Relaxed structures from a DFT study of Ti on Mg's site in MgZn7Se8 (F-43m)

They can include metastable forms and reference structures, such as a clean host or a free molecule. Learned potentials proposed many of the starting structures, and made any amorphous part.

A periodic cell (Mg3Se32TiZn28, charge +1, net moment 1 μB), relaxed in DD-RSH-CAM:
64
Lattice="0 11.4043 0 -11.4043 0 0 0 0 11.4043" pbc="T T T"
Zn -2.866 2.861 0.027
Zn -8.541 8.535 0.027
Se -4.277 1.421 1.419
Se -7.154 4.247 1.439
Se -1.424 4.277 1.42
Se -9.979 7.123 1.42
Se -4.237 7.164 1.443
Se -7.125 9.978 1.419
Se -1.406 9.994 1.439
Se -9.977 1.425 1.462
Zn -5.702 2.854 2.848
Zn -8.546 5.698 2.848
Zn -2.868 0.029 2.87
Zn -0.037 2.874 2.882
Zn -2.856 5.7 2.85
Zn -11.372 8.532 2.87
Zn -5.701 8.546 2.85
Zn -8.528 11.364 2.881
Se -7.151 1.451 4.243
Se -9.95 4.25 4.244
Se -1.45 7.157 4.239
Se -4.244 9.951 4.238
Se -1.428 1.426 4.287
Se -4.275 4.276 4.27
Se -7.125 7.126 4.271
Se -9.975 9.972 4.287
Mg -5.693 0 5.693
Zn -8.546 2.855 5.698
Zn -2.857 2.857 5.707
Mg -11.4 5.709 5.693
Zn -5.702 5.699 5.7
Zn -8.543 8.544 5.707
Zn -2.859 8.543 5.695
Zn 0 11.4 5.702
Se -9.974 1.426 7.114
Se -7.125 4.276 7.128
Se -1.445 4.255 7.149
Se -4.275 7.126 7.127
Se -1.427 9.973 7.114
Se -4.248 1.451 7.157
Se -9.95 7.153 7.157
Se -7.146 9.956 7.15
Zn -8.527 0.027 8.521
Zn -11.373 2.875 8.52
Zn -2.854 5.698 8.549
Zn -5.702 8.548 8.549
Zn -0.036 8.524 8.525
Zn -2.876 11.366 8.525
Zn -5.704 2.851 8.553
Zn -8.549 5.698 8.552
Se -1.424 1.425 9.943
Se -9.978 9.976 9.944
Se -7.126 1.422 9.98
Se -4.241 4.241 9.953
Se -9.978 4.276 9.979
Se -1.424 7.123 9.98
Se -7.16 7.161 9.953
Se -4.277 9.978 9.98
Ti -11.386 0.016 11.39
Zn -8.539 2.862 11.379
Mg -5.694 5.707 11.398
Zn 0 5.698 11.402
Zn -2.856 8.544 11.377
Zn -5.703 11.4 11.403

A periodic cell (Mg3Se32TiZn28, net moment 2 μB), relaxed in DD-RSH-CAM:
64
Lattice="0 11.4043 0 -11.4043 0 0 0 0 11.4043" pbc="T T T"
Zn -2.866 2.862 0
Zn -8.54 8.536 0
Se -4.277 1.425 1.425
Se -7.14 4.263 1.447
Se -1.425 4.277 1.424
Se -9.975 7.125 1.424
Se -7.124 9.975 1.424
Se -9.91 1.491 1.49
Se -4.254 7.148 1.451
Se -1.479 9.921 1.477
Zn -5.702 2.85 2.849
Zn -8.55 5.699 2.849
Zn -2.851 5.699 2.85
Zn -0.001 2.862 2.865
Zn -11.403 8.54 2.859
Zn -5.702 8.55 2.85
Zn -8.538 11.399 2.864
Zn -2.861 11.401 2.859
Se -1.426 1.425 4.276
Se -7.145 1.453 4.255
Se -9.949 4.257 4.255
Se -4.272 4.275 4.272
Se -7.124 7.127 4.273
Se -1.452 7.148 4.253
Se -4.254 9.949 4.253
Se -9.975 9.975 4.275
Mg -5.695 0.001 5.695
Zn -8.553 2.849 5.703
Zn -2.85 2.85 5.701
Mg -11.4 5.708 5.695
Zn -5.701 5.699 5.699
Zn -2.851 8.55 5.701
Zn -8.55 8.55 5.7
Zn 0 11.4 5.7
Se -9.975 1.425 7.124
Se -4.256 1.453 7.144
Se -7.126 4.274 7.126
Se -1.448 4.262 7.139
Se -9.947 7.146 7.144
Se -4.274 7.127 7.123
Se -7.14 9.952 7.139
Se -1.425 9.975 7.123
Zn 0 2.864 8.535
Zn -2.851 5.699 8.549
Zn -0.001 8.536 8.539
Zn -5.701 8.55 8.548
Zn -8.537 11.4 8.536
Zn -2.865 11.399 8.538
Zn -5.704 2.849 8.552
Zn -8.552 5.697 8.551
Se -1.49 1.489 9.91
Se -4.256 4.257 9.947
Se -7.145 7.146 9.947
Se -9.913 9.913 9.912
Se -7.125 1.425 9.973
Se -9.975 4.276 9.973
Se -1.425 7.124 9.974
Se -4.276 9.975 9.974
Ti -11.395 0.009 11.395
Zn -8.535 2.865 11.402
Mg -5.695 5.708 11.399
Zn 0 5.7 11.403
Zn -2.86 8.54 11.401
Zn -5.702 11.4 11.403
